Relaxed structures from a DFT study of an O vacancy holding one H in amorphous In-Zn oxide (In:Zn = 1:3)

They can include metastable forms and reference structures, such as a clean host or a free molecule. Learned potentials proposed many of the starting structures, and made any amorphous part.

A periodic cell (HIn18O80Zn54, charge +1), relaxed in r2SCAN:
153
Lattice="12.2725 0 0 0 12.2725 0 0 0 12.2725" pbc="T T T"
Zn 2.144 0.542 0.129
O 11.912 8.744 0.061
O 6.931 1.776 0.222
Zn 2.576 9.347 0.235
Zn 10.073 7.949 0.312
H 9.249 10.697 0.312
Zn 3.237 3.192 0.431
O 0.176 12.256 0.414
In 8.996 1.549 0.504
Zn 5.406 5.097 0.624
O 4.53 6.84 0.56
In 10.566 4.392 0.834
O 10.921 2.364 0.936
O 0.396 4.508 1.153
O 7.233 5.589 1.206
O 1.937 7.85 1.327
Zn 5.346 11.122 1.425
O 2.135 1.931 1.567
Zn 7.292 7.531 1.624
O 4.055 9.686 1.586
Zn 5.811 2.281 1.725
O 4.55 3.749 1.794
Zn 0.161 8.526 1.933
Zn 0.361 2.625 2.109
O 9.158 8.238 2.072
O 8.987 0.373 2.228
O 11.382 10.298 2.246
O 7.215 10.576 2.331
O 5.151 0.497 2.402
In 3.813 7.522 2.44
Zn 0.285 11.889 2.406
Zn 9.335 10.444 2.595
Zn 7.829 4.531 2.806
O 9.897 4.784 2.766
Zn 0.868 5.473 2.804
Zn 3.293 1.064 2.932
Zn 7.186 0.329 2.988
O 2.769 5.768 3.041
O 7.172 2.734 3.117
O 5.893 7.646 3.145
O 12.022 7.105 3.23
O 12.005 1.219 3.319
Zn 3.258 10.262 3.266
O 2.084 11.745 3.294
In 9.874 6.871 3.587
Zn 10.115 0.789 3.765
In 3.774 4.198 3.824
In 6.497 9.48 3.9
O 2.742 8.486 4.01
O 0.437 3.937 4.133
O 8.001 6.002 4.107
Zn 10.746 3.922 4.318
O 3.976 2.165 4.417
O 9.466 11.242 4.5
Zn 1.018 7.847 4.607
O 4.71 10.215 4.677
O 6.727 0.349 4.889
O 5.514 4.647 4.879
Zn 6.264 6.459 4.91
In 6.203 2.556 4.995
Zn 0.036 1.775 5.168
O 10.289 2.191 5.175
Zn 1.555 11.452 5.178
O 10.193 8.202 5.289
Zn 4.945 12.068 5.317
Zn 3.687 8.625 5.635
O 0.705 9.592 5.558
In 10.94 10.246 5.6
O 10.3 5.236 5.702
O 7.482 9.491 5.735
O 12.058 12.056 5.701
Zn 8.35 4.957 5.819
O 2.926 4.29 5.889
Zn 1.024 4.718 5.886
Zn 8.016 11.454 5.9
O 3.161 12.254 6.082
O 0.896 6.688 6.158
O 5.017 7.358 6.246
Zn 11.304 6.903 6.296
O 7.682 3.21 6.375
In 3.214 2.27 6.563
O 7.598 6.472 6.741
O 1.112 1.943 6.818
Zn 4.093 5.556 6.788
O 5.267 1.792 6.889
Zn 5.977 8.991 6.923
In 9.361 2.008 7.043
In 8.824 8.205 7.004
Zn 1.162 9.341 7.416
Zn 0.191 0.216 7.546
O 8.236 0.245 7.547
O 3.185 9.157 7.453
O 5.663 10.895 7.517
O 10.054 9.977 7.568
O 0.145 4.534 7.715
Zn 10.479 4.903 7.72
In 3.539 11.211 7.86
Zn 6.417 3.105 7.962
O 10.293 6.898 8.025
Zn 6.268 0.493 8.136
O 5.399 4.71 8.085
O 1.433 11.175 8.249
O 10.896 1.07 8.254
O 2.867 6.087 8.421
Zn 0.89 6.28 8.421
O 9.377 3.567 8.465
O 7.209 8.478 8.488
In 6.702 6.284 8.612
In 0.695 2.812 8.788
O 2.901 3.051 8.752
O 0.491 8.294 8.819
Zn 11.007 9.152 9.098
In 3.525 7.945 9.165
In 9.615 11.874 9.225
Zn 6.436 10.226 9.257
O 4.318 0.066 9.408
O 6.611 1.89 9.528
In 3.99 4.732 9.763
Zn 3.165 1.558 9.925
O 5.093 6.721 9.922
O 8.192 6.234 10.048
Zn 9.922 2.89 10.136
Zn 10.315 6.464 10.063
O 4.851 9.394 10.077
O 8.063 10.727 10.101
O 11.372 10.875 10.148
Zn 0.989 11.447 10.136
O 1.203 1.147 10.204
O 0.009 6.109 10.286
Zn 8.112 8.315 10.303
O 11.849 3.271 10.551
O 9.978 8.39 10.587
Zn 0.522 7.922 10.81
O 9.871 0.991 10.924
Zn 4.19 10.997 10.909
Zn 7.04 3.154 10.985
O 2.472 8.021 10.969
Zn 5.669 0.984 11.183
O 5.471 4.19 11.179
Zn 0.644 4.685 11.424
Zn 5.409 7.935 11.447
Zn 11.83 1.506 11.532
O 2.624 4.69 11.508
O 2.375 11.016 11.547
O 3.826 1.542 11.745
O 8.849 3.578 11.689
Zn 8.141 5.499 11.792
O 5.861 11.406 11.866
Zn 7.577 10.466 12.007
O 10.033 6.089 12.129
O 7.165 8.499 12.088
Zn 2.65 6.501 12.245
In 11.115 10.693 12.25

A periodic cell (HIn18O80Zn54, charge +1), relaxed in HSE06:
153
Lattice="12.2725 0 0 0 12.2725 0 0 0 12.2725" pbc="T T T"
Zn 2.143 0.547 0.101
O 11.904 8.747 0.058
O 6.94 1.782 0.226
Zn 2.589 9.347 0.234
Zn 10.071 7.941 0.306
H 9.27 10.693 0.313
Zn 3.247 3.186 0.427
O 0.171 12.26 0.4
In 8.996 1.56 0.505
Zn 5.408 5.101 0.629
O 4.533 6.85 0.574
O 10.909 2.38 0.923
In 10.564 4.401 0.856
O 0.383 4.508 1.157
O 7.234 5.595 1.207
O 1.94 7.853 1.326
Zn 5.359 11.115 1.429
O 2.133 1.922 1.551
Zn 7.29 7.532 1.628
O 4.056 9.686 1.591
Zn 5.817 2.28 1.736
O 4.55 3.748 1.792
Zn 0.156 8.518 1.926
Zn 0.359 2.612 2.09
O 9.16 8.224 2.073
O 8.981 0.386 2.221
O 11.386 10.305 2.23
O 5.153 0.495 2.401
In 3.8 7.522 2.443
O 7.213 10.568 2.361
Zn 0.29 11.898 2.398
Zn 9.339 10.45 2.592
Zn 7.82 4.545 2.816
O 9.894 4.793 2.774
Zn 0.87 5.464 2.815
Zn 3.292 1.064 2.929
Zn 7.184 0.319 2.996
O 2.779 5.762 3.046
O 7.169 2.739 3.127
O 12.017 7.106 3.232
O 5.88 7.654 3.151
O 12.001 1.222 3.316
Zn 3.257 10.253 3.268
O 2.085 11.738 3.297
In 9.87 6.876 3.586
Zn 10.115 0.786 3.766
In 3.793 4.204 3.824
In 6.484 9.473 3.909
O 2.737 8.48 4.013
O 8.008 6.013 4.117
O 0.431 3.943 4.152
Zn 10.746 3.925 4.328
O 3.967 2.179 4.409
O 9.48 11.236 4.503
Zn 1.007 7.852 4.617
O 4.708 10.207 4.682
O 6.728 0.353 4.895
O 5.536 4.633 4.852
Zn 6.257 6.455 4.908
In 6.209 2.553 4.993
Zn 0.018 1.772 5.176
O 10.28 2.188 5.185
Zn 1.551 11.453 5.179
O 10.191 8.193 5.283
Zn 4.955 12.051 5.337
Zn 3.683 8.625 5.639
O 0.691 9.593 5.568
In 10.938 10.244 5.607
O 10.291 5.222 5.715
O 7.484 9.48 5.724
O 12.059 12.053 5.702
Zn 8.341 4.963 5.831
O 2.945 4.293 5.89
Zn 1.042 4.727 5.892
Zn 8.018 11.447 5.899
O 3.163 12.254 6.086
O 0.886 6.693 6.165
O 5.01 7.359 6.246
Zn 11.289 6.89 6.296
O 7.675 3.205 6.378
In 3.214 2.272 6.54
O 1.122 1.948 6.829
Zn 4.078 5.565 6.819
O 7.588 6.48 6.752
O 5.255 1.799 6.874
Zn 5.994 8.979 6.919
In 9.35 1.998 7.044
In 8.831 8.19 6.998
Zn 1.164 9.343 7.428
Zn 0.186 0.225 7.546
O 8.226 0.246 7.545
O 3.185 9.154 7.468
O 10.048 9.947 7.545
O 5.653 10.889 7.507
O 0.169 4.535 7.724
Zn 10.502 4.88 7.713
In 3.532 11.206 7.849
Zn 6.395 3.107 7.95
O 10.283 6.875 8.024
Zn 6.26 0.497 8.125
O 5.402 4.724 8.098
O 10.864 1.031 8.242
O 1.435 11.178 8.245
O 2.87 6.1 8.443
Zn 0.888 6.291 8.431
O 9.398 3.547 8.455
O 7.218 8.475 8.485
In 6.704 6.287 8.616
In 0.744 2.834 8.792
O 2.922 3.063 8.755
O 0.465 8.305 8.825
Zn 10.989 9.174 9.102
In 3.534 7.95 9.175
Zn 6.436 10.213 9.241
In 9.602 11.899 9.245
O 4.312 0.05 9.386
O 6.588 1.892 9.524
In 3.999 4.741 9.773
Zn 3.181 1.551 9.907
O 5.098 6.731 9.914
O 8.179 6.224 10.048
Zn 9.934 2.906 10.141
Zn 10.323 6.475 10.061
O 4.853 9.394 10.079
O 8.055 10.757 10.082
Zn 0.987 11.451 10.13
O 1.215 1.15 10.188
O 11.359 10.89 10.158
O 0.015 6.111 10.297
Zn 8.109 8.28 10.302
O 11.87 3.264 10.53
O 9.97 8.391 10.586
Zn 0.526 7.925 10.808
O 9.86 1.003 10.93
Zn 4.193 11.005 10.896
Zn 7.032 3.147 10.982
O 2.477 8.025 10.965
Zn 5.679 0.98 11.197
O 5.481 4.212 11.175
Zn 0.645 4.679 11.427
Zn 11.818 1.502 11.514
O 2.628 4.694 11.507
Zn 5.408 7.936 11.45
O 2.378 11.014 11.541
O 3.833 1.543 11.728
O 8.845 3.579 11.685
Zn 8.155 5.49 11.796
O 5.859 11.403 11.869
Zn 7.576 10.46 11.971
O 10.04 6.078 12.129
O 7.168 8.499 12.08
Zn 2.666 6.509 12.24
In 11.127 10.692 12.255

A periodic cell (In18O81Zn54), relaxed in r2SCAN:
153
Lattice="12.2725 0 0 0 12.2725 0 0 0 12.2725" pbc="T T T"
Zn 2.168 0.532 0.122
O 11.945 8.705 0.076
O 6.998 1.724 0.235
Zn 2.6 9.348 0.227
Zn 10.102 7.923 0.325
O 0.231 0.007 0.413
Zn 3.257 3.194 0.425
In 9.042 1.171 0.477
O 9.273 11.142 0.49
Zn 5.419 5.102 0.606
O 4.546 6.846 0.55
In 10.47 4.285 0.809
O 10.878 2.258 0.856
O 0.325 4.436 1.155
O 7.24 5.601 1.182
O 1.961 7.85 1.319
Zn 5.386 11.124 1.415
O 2.161 1.934 1.557
Zn 7.303 7.547 1.586
O 4.07 9.696 1.575
Zn 5.86 2.31 1.706
O 4.56 3.763 1.788
Zn 0.326 2.533 1.961
O 9.155 8.166 2.036
Zn 0.198 8.534 1.963
O 11.49 10.282 2.288
O 5.148 0.529 2.366
In 3.823 7.515 2.43
O 7.163 10.649 2.394
Zn 0.323 11.886 2.427
O 8.886 0.647 2.472
Zn 9.31 10.712 2.471
Zn 7.827 4.559 2.796
O 9.888 4.763 2.757
Zn 0.844 5.404 2.793
Zn 3.32 1.083 2.935
O 2.75 5.757 3.017
Zn 7.093 0.383 3.058
O 5.904 7.646 3.133
O 7.051 2.854 3.182
O 12.042 7.07 3.228
O 12.034 1.244 3.299
Zn 3.297 10.264 3.265
O 2.134 11.756 3.295
In 9.884 6.874 3.563
In 3.77 4.208 3.821
Zn 10.161 0.843 3.866
In 6.533 9.465 3.907
O 2.763 8.479 4.001
O 8.011 6.008 4.118
O 0.443 3.945 4.207
Zn 10.752 3.956 4.318
O 3.975 2.191 4.43
O 9.484 11.258 4.486
Zn 1.035 7.836 4.585
O 4.732 10.19 4.687
Zn 6.29 6.489 4.909
O 6.705 0.386 4.963
O 5.441 4.72 4.992
Zn 0.117 1.871 5.12
In 6.168 2.592 5.054
O 10.358 2.249 5.232
Zn 1.58 11.463 5.165
O 10.205 8.206 5.269
Zn 4.979 12.004 5.408
O 0.728 9.594 5.529
In 10.965 10.246 5.532
Zn 3.699 8.612 5.632
O 12.074 12.075 5.629
O 10.31 5.27 5.702
O 7.511 9.515 5.741
Zn 8.366 4.968 5.827
O 2.917 4.289 5.899
Zn 1.039 4.758 5.915
Zn 8.053 11.482 5.881
O 3.177 12.258 6.091
O 0.915 6.729 6.177
Zn 11.319 6.927 6.286
O 5.053 7.384 6.254
O 7.692 3.228 6.39
In 3.219 2.278 6.575
Zn 4.192 5.501 6.735
O 7.629 6.488 6.749
O 1.131 1.942 6.812
O 5.267 1.84 6.937
Zn 5.994 9.016 6.912
In 8.848 8.229 6.999
In 9.384 2.032 7.061
O 3.186 9.153 7.442
Zn 1.161 9.317 7.385
Zn 0.194 0.213 7.476
O 8.254 0.263 7.54
O 10.104 9.987 7.541
O 5.652 10.927 7.483
O 0.153 4.549 7.722
Zn 10.494 4.941 7.721
In 3.523 11.202 7.869
Zn 6.464 3.118 8.013
O 10.322 6.936 8.03
Zn 6.28 0.509 8.14
O 5.442 4.719 8.111
O 10.931 1.074 8.218
O 1.418 11.166 8.205
O 2.898 6.075 8.405
Zn 0.924 6.277 8.433
O 9.39 3.606 8.459
O 7.215 8.497 8.468
In 6.722 6.319 8.617
In 0.684 2.806 8.773
O 2.901 3.064 8.757
O 0.529 8.296 8.824
In 3.537 7.932 9.146
Zn 11.037 9.151 9.087
Zn 6.43 10.242 9.235
In 9.646 11.865 9.194
O 4.312 0.07 9.394
O 6.632 1.88 9.551
In 4.001 4.732 9.761
Zn 3.173 1.567 9.917
O 5.107 6.721 9.933
O 8.215 6.302 10.043
O 4.847 9.403 10.032
O 8.084 10.695 10.031
Zn 9.902 2.939 10.15
Zn 10.338 6.477 10.08
O 11.406 10.874 10.131
Zn 1.01 11.448 10.096
O 1.21 1.144 10.17
O 0.036 6.11 10.284
Zn 8.149 8.39 10.294
O 11.855 3.277 10.533
O 10.017 8.407 10.6
O 9.874 1.038 10.802
Zn 0.55 7.917 10.812
Zn 4.198 10.999 10.896
Zn 7.071 3.131 11.042
O 2.501 8.018 10.961
Zn 5.683 0.988 11.204
O 5.465 4.146 11.187
Zn 0.622 4.681 11.447
Zn 5.424 7.956 11.435
Zn 11.823 1.477 11.457
O 2.616 4.691 11.514
O 2.38 11.004 11.518
O 3.835 1.538 11.734
O 8.841 3.638 11.657
Zn 8.166 5.538 11.771
O 5.859 11.4 11.838
Zn 7.623 10.513 11.976
O 10.084 6.06 12.123
O 7.162 8.536 12.069
Zn 2.665 6.5 12.237
In 11.222 10.665 12.247

A periodic cell (HIn18O80Zn54, charge -1), relaxed in r2SCAN:
153
Lattice="12.2725 0 0 0 12.2725 0 0 0 12.2725" pbc="T T T"
Zn 2.075 0.517 0.135
O 9.834 6.268 0.087
O 0.23 9.284 0.091
O 6.977 1.816 0.216
Zn 2.277 9.36 0.299
In 9.058 1.497 0.402
Zn 3.198 3.156 0.439
O 0.073 12.179 0.356
Zn 5.379 4.985 0.629
O 4.753 6.839 0.593
In 10.531 4.47 0.796
Zn 9.001 7.945 0.782
O 10.921 2.437 0.864
O 0.367 4.548 1.145
O 7.262 5.177 1.242
H 10.319 8.741 1.166
O 1.967 7.507 1.254
Zn 5.384 11.033 1.401
O 2.082 1.924 1.535
O 3.988 9.626 1.503
Zn 5.746 2.211 1.683
O 4.498 3.702 1.817
Zn 11.855 8.681 1.856
Zn 0.331 2.672 2.123
O 8.966 0.55 2.246
Zn 1.045 5.996 2.231
O 5.081 0.439 2.349
O 7.247 10.681 2.321
Zn 0.214 11.863 2.311
In 3.795 7.498 2.415
Zn 7.027 6.596 2.458
Zn 9.385 10.86 2.473
O 8.414 7.981 2.722
O 9.947 4.691 2.801
Zn 3.25 1.025 2.915
Zn 8.028 4.122 2.878
O 11.315 10.343 2.896
Zn 7.138 0.364 3.037
O 11.944 7.181 3.125
O 11.971 1.208 3.238
O 7.069 2.527 3.165
O 2.744 5.779 3.151
Zn 3.36 10.262 3.242
O 2.09 11.688 3.216
O 5.667 7.463 3.493
In 6.807 9.252 3.739
Zn 10.108 0.925 3.796
In 9.846 6.73 3.771
In 3.671 4.162 3.873
O 2.748 8.513 3.98
O 7.901 5.678 4.127
O 3.874 2.138 4.421
O 0.54 3.633 4.354
Zn 10.918 3.964 4.356
Zn 1 7.877 4.478
O 4.905 10.038 4.55
O 9.384 11.437 4.527
O 6.666 0.348 4.946
O 5.442 4.529 4.915
Zn 0.122 1.789 5.121
In 6.116 2.491 5.056
Zn 1.6 11.41 5.106
O 10.297 2.279 5.189
Zn 6.224 6.278 5.182
In 10.999 10.299 5.229
O 10.254 8.217 5.262
Zn 4.994 11.819 5.305
O 0.733 9.59 5.53
O 10.334 5.367 5.622
Zn 3.78 8.553 5.565
O 12.137 12.1 5.632
O 7.529 9.481 5.698
Zn 1.052 4.766 5.884
Zn 8.422 4.874 5.912
Zn 8.011 11.469 5.916
O 2.934 4.279 5.988
O 0.963 6.713 6.038
O 3.224 12.151 6.031
O 7.657 3.173 6.396
Zn 11.427 7.04 6.358
O 5.014 7.321 6.433
In 3.212 2.231 6.568
O 7.672 6.47 6.728
O 1.174 1.88 6.906
Zn 4.035 5.555 6.895
In 8.894 8.292 6.945
Zn 6.014 9.02 6.862
O 5.237 1.825 6.963
In 9.388 2.047 7.03
O 3.262 9.155 7.426
Zn 1.238 9.325 7.358
O 10.131 10.065 7.403
Zn 0.207 0.156 7.506
O 8.239 0.297 7.543
O 5.69 10.908 7.477
O 0.19 4.612 7.769
Zn 10.537 5.066 7.777
In 3.554 11.211 7.874
Zn 6.41 3.128 7.989
O 10.352 7.019 8.014
Zn 6.265 0.505 8.138
O 5.481 4.779 8.108
O 10.957 1.144 8.181
O 1.471 11.156 8.258
O 9.436 3.67 8.392
O 7.296 8.525 8.438
O 2.894 6.1 8.526
Zn 0.92 6.289 8.568
In 6.786 6.375 8.639
In 0.742 2.809 8.784
O 2.958 3.058 8.805
O 0.594 8.269 8.788
Zn 11.126 9.208 8.877
In 9.683 11.912 9.09
In 3.624 7.986 9.181
Zn 6.483 10.252 9.238
O 4.377 0.041 9.422
O 6.63 1.893 9.529
In 4.065 4.714 9.771
O 11.424 10.961 9.944
Zn 3.205 1.529 9.952
O 5.181 6.754 9.973
O 8.159 10.741 10.002
Zn 9.993 2.971 10.063
O 8.293 6.368 10.082
O 4.979 9.393 10.112
O 1.245 1.157 10.241
Zn 8.394 8.562 10.181
Zn 1.028 11.439 10.18
Zn 10.342 6.617 10.351
O 11.914 3.306 10.53
O 12.269 6.2 10.45
O 10.284 8.58 10.539
O 9.886 1.085 10.78
Zn 0.506 8.061 10.857
O 2.518 8.082 10.935
Zn 7.113 3.131 10.961
Zn 4.266 10.95 10.978
O 5.584 4.229 11.141
Zn 5.703 0.966 11.206
Zn 0.712 4.689 11.435
Zn 11.841 1.486 11.518
O 2.694 4.687 11.507
Zn 5.678 7.954 11.492
O 2.46 11.07 11.536
O 8.912 3.649 11.6
O 3.883 1.556 11.764
Zn 8.063 5.5 11.765
O 5.994 11.394 11.865
O 7.48 8.608 11.973
In 10.792 10.574 11.965
Zn 7.853 10.653 12.005
Zn 2.896 6.554 12.071

A periodic cell (HIn18O80Zn54, charge -1), relaxed in HSE06:
153
Lattice="12.2725 0 0 0 12.2725 0 0 0 12.2725" pbc="T T T"
Zn 2.07 0.522 0.099
O 9.834 6.269 0.101
O 0.216 9.287 0.101
O 7.003 1.816 0.22
Zn 2.272 9.358 0.292
In 9.07 1.48 0.406
Zn 3.217 3.147 0.433
O 0.07 12.192 0.352
Zn 5.387 4.988 0.631
O 4.756 6.843 0.6
O 10.905 2.45 0.843
In 10.515 4.476 0.817
Zn 9 7.949 0.785
O 0.343 4.553 1.145
H 10.281 8.815 1.179
O 7.262 5.185 1.252
O 1.975 7.502 1.252
Zn 5.399 11.026 1.405
O 2.083 1.918 1.512
O 3.991 9.623 1.504
Zn 5.765 2.204 1.694
O 4.511 3.693 1.81
Zn 11.828 8.69 1.863
Zn 0.321 2.646 2.076
O 8.968 0.541 2.245
Zn 1.047 5.998 2.23
O 5.087 0.435 2.348
Zn 0.212 11.869 2.315
In 3.788 7.495 2.412
O 7.242 10.664 2.353
Zn 7.032 6.599 2.473
Zn 9.382 10.852 2.489
O 8.42 7.97 2.729
O 9.94 4.691 2.811
Zn 3.25 1.024 2.903
Zn 8.01 4.131 2.887
O 11.316 10.352 2.909
Zn 7.141 0.35 3.05
O 2.762 5.76 3.128
O 11.933 7.181 3.119
O 11.963 1.22 3.231
O 7.078 2.518 3.179
Zn 3.356 10.247 3.236
O 2.096 11.684 3.217
O 5.659 7.465 3.488
In 6.798 9.237 3.749
Zn 10.109 0.915 3.804
In 9.841 6.723 3.777
In 3.698 4.167 3.869
O 2.741 8.501 3.974
O 7.903 5.683 4.138
O 3.862 2.149 4.411
O 0.523 3.633 4.403
Zn 10.906 3.957 4.371
Zn 0.985 7.887 4.478
O 9.391 11.431 4.542
O 4.9 10.025 4.554
O 5.467 4.507 4.887
O 6.665 0.347 4.956
Zn 0.104 1.797 5.127
In 6.126 2.481 5.058
Zn 1.595 11.413 5.103
O 10.274 2.271 5.198
Zn 6.212 6.268 5.185
In 10.997 10.3 5.242
O 10.249 8.209 5.252
Zn 5.003 11.798 5.316
O 0.722 9.595 5.535
O 10.323 5.364 5.629
Zn 3.771 8.549 5.561
O 12.142 12.11 5.628
O 7.53 9.463 5.691
Zn 1.072 4.777 5.896
Zn 8.41 4.875 5.925
Zn 8.013 11.459 5.923
O 2.958 4.284 5.986
O 0.956 6.723 6.034
O 3.227 12.149 6.029
O 7.65 3.166 6.405
Zn 11.418 7.038 6.353
O 5.002 7.316 6.421
In 3.211 2.234 6.536
O 7.658 6.47 6.74
O 5.221 1.833 6.949
O 1.194 1.887 6.939
Zn 4.021 5.564 6.932
In 8.896 8.273 6.936
Zn 6.022 9.003 6.856
In 9.375 2.036 7.035
O 3.266 9.15 7.44
Zn 1.245 9.325 7.363
O 10.128 10.036 7.377
Zn 0.202 0.171 7.505
O 8.226 0.296 7.548
O 5.683 10.898 7.465
O 0.217 4.623 7.785
Zn 10.563 5.05 7.762
In 3.55 11.204 7.857
Zn 6.385 3.131 7.982
O 10.345 7.006 8.006
Zn 6.253 0.511 8.126
O 5.485 4.794 8.125
O 10.919 1.103 8.165
O 1.476 11.16 8.244
O 9.461 3.657 8.379
O 7.3 8.518 8.429
O 2.898 6.111 8.553
Zn 0.92 6.304 8.593
In 6.789 6.38 8.65
In 0.806 2.843 8.796
O 2.984 3.079 8.825
O 0.577 8.28 8.789
Zn 11.109 9.214 8.875
In 9.669 11.923 9.104
In 3.627 7.991 9.192
Zn 6.475 10.234 9.219
O 4.372 0.025 9.395
O 6.608 1.896 9.529
In 4.081 4.728 9.789
Zn 3.229 1.524 9.937
O 11.415 10.97 9.94
O 5.183 6.766 9.967
O 8.151 10.743 9.975
Zn 10.009 2.985 10.065
O 8.285 6.374 10.084
O 4.974 9.393 10.113
O 1.265 1.158 10.239
Zn 8.395 8.556 10.177
Zn 1.032 11.442 10.159
Zn 10.341 6.627 10.364
O 11.941 3.301 10.509
O 12.267 6.202 10.466
O 10.282 8.582 10.537
O 9.877 1.095 10.781
Zn 0.499 8.068 10.86
O 2.513 8.082 10.929
Zn 7.12 3.12 10.962
Zn 4.266 10.96 10.964
O 5.613 4.257 11.136
Zn 5.721 0.964 11.219
Zn 0.712 4.69 11.445
Zn 11.831 1.481 11.49
O 2.702 4.691 11.51
Zn 5.675 7.962 11.496
O 2.459 11.065 11.525
O 8.918 3.664 11.589
O 3.9 1.555 11.748
Zn 8.07 5.498 11.768
O 5.991 11.393 11.865
O 7.481 8.612 11.965
In 10.803 10.595 11.957
Zn 7.857 10.655 11.969
Zn 2.909 6.561 12.071

A periodic cell (HIn18O80Zn54, charge +1), relaxed in r2SCAN:
153
Lattice="12.2725 0 0 0 12.2725 0 0 0 12.2725" pbc="T T T"
Zn 2.093 0.53 0.152
O 6.912 1.841 0.181
O 11.955 8.898 0.166
Zn 10.177 7.976 0.315
Zn 2.502 9.316 0.255
In 8.973 1.701 0.381
Zn 3.195 3.185 0.438
O 0.096 12.128 0.431
O 4.58 6.859 0.544
Zn 5.416 5.091 0.611
In 10.618 4.419 0.822
O 10.913 2.384 0.919
O 0.443 4.503 1.14
O 7.254 5.549 1.194
O 1.927 7.69 1.335
Zn 5.233 11.146 1.372
O 2.092 1.929 1.569
Zn 7.337 7.475 1.641
O 3.986 9.67 1.572
Zn 5.754 2.317 1.663
O 4.506 3.786 1.787
H 8.991 11.973 1.881
Zn 0.247 8.577 2.02
O 9.23 8.133 2.137
O 8.861 0.605 2.226
Zn 0.362 2.64 2.226
O 7.133 10.685 2.17
O 5.086 0.538 2.337
Zn 1.074 5.792 2.403
In 3.886 7.539 2.429
Zn 0.307 11.796 2.389
Zn 9.732 9.957 2.7
Zn 7.833 4.478 2.796
O 9.911 4.684 2.761
Zn 7.011 0.367 2.984
Zn 3.265 1.084 2.95
O 11.692 10.095 2.964
O 7.1 2.71 3.1
O 2.838 5.816 3.117
O 5.964 7.692 3.134
O 12.082 7.044 3.239
O 11.954 1.117 3.264
Zn 3.28 10.274 3.296
O 2.12 11.759 3.311
In 9.954 6.711 3.648
Zn 10.155 0.682 3.836
In 6.572 9.564 3.811
In 3.766 4.191 3.853
O 2.797 8.483 3.997
O 8.008 5.943 4.088
O 0.457 3.618 4.261
Zn 10.779 3.84 4.313
O 3.979 2.167 4.43
O 9.463 11.153 4.362
Zn 1.093 7.809 4.623
O 4.772 10.213 4.656
O 6.751 0.328 4.905
O 5.506 4.671 4.909
Zn 6.299 6.481 4.904
In 6.183 2.563 5.002
Zn 0.085 1.765 5.133
O 10.26 2.126 5.17
O 10.237 8.168 5.237
Zn 1.606 11.444 5.192
In 11.081 10.187 5.39
Zn 5.005 12.009 5.438
O 10.332 5.246 5.624
Zn 3.726 8.643 5.639
O 0.836 9.564 5.61
O 7.505 9.5 5.679
O 12.087 12.041 5.679
Zn 8.365 4.948 5.82
O 2.941 4.274 5.921
Zn 1.03 4.675 5.858
Zn 8.093 11.426 5.87
O 0.933 6.635 6.149
O 3.197 12.235 6.122
O 5.058 7.374 6.248
Zn 11.36 6.922 6.302
O 7.689 3.203 6.356
In 3.216 2.251 6.586
O 7.645 6.494 6.725
Zn 4.142 5.553 6.761
O 5.282 1.796 6.893
O 1.137 1.876 6.873
Zn 6.02 9.024 6.905
In 9.368 2.002 7.036
In 8.871 8.236 6.953
O 10.122 9.971 7.442
Zn 0.173 0.167 7.539
O 8.263 0.212 7.535
O 3.23 9.168 7.47
Zn 1.197 9.351 7.468
O 5.676 10.915 7.538
O 0.167 4.521 7.726
Zn 10.517 4.912 7.671
Zn 6.438 3.124 7.946
In 3.533 11.216 7.92
O 10.32 6.897 7.991
Zn 6.288 0.498 8.125
O 5.45 4.741 8.081
O 10.911 1.094 8.256
O 1.433 11.177 8.321
O 9.385 3.6 8.415
O 2.894 6.095 8.428
Zn 0.916 6.267 8.441
O 7.264 8.531 8.467
In 6.742 6.345 8.601
In 0.697 2.773 8.789
O 2.912 3.035 8.774
O 0.508 8.282 8.838
Zn 11.032 9.185 9.013
In 3.545 7.953 9.18
In 9.609 11.887 9.211
Zn 6.467 10.243 9.306
O 4.328 0.083 9.444
O 6.646 1.892 9.499
In 4.012 4.727 9.729
O 5.128 6.741 9.918
Zn 3.151 1.559 9.974
O 8.232 6.31 10.046
Zn 10.334 6.471 10.033
Zn 9.977 2.919 10.068
O 4.873 9.402 10.096
O 11.323 10.888 10.112
O 8.115 10.679 10.21
Zn 0.94 11.429 10.218
O 1.201 1.133 10.306
O 0.019 6.141 10.317
Zn 8.21 8.417 10.31
O 11.869 3.267 10.551
O 10.096 8.392 10.57
O 9.871 1.029 10.879
Zn 7.037 3.201 10.913
Zn 0.467 7.984 10.854
Zn 4.17 10.99 10.93
O 2.449 8.046 10.969
Zn 5.662 0.994 11.159
O 5.474 4.21 11.158
Zn 0.677 4.68 11.383
Zn 5.491 7.946 11.435
O 2.644 4.684 11.483
Zn 11.841 1.485 11.585
O 8.861 3.638 11.597
O 2.371 11.011 11.586
O 3.831 1.544 11.782
Zn 8.166 5.551 11.778
O 5.859 11.421 11.843
O 7.24 8.479 12.126
O 10.054 6.122 12.161
Zn 2.738 6.504 12.15
Zn 7.564 10.461 12.182
In 10.77 10.754 12.183
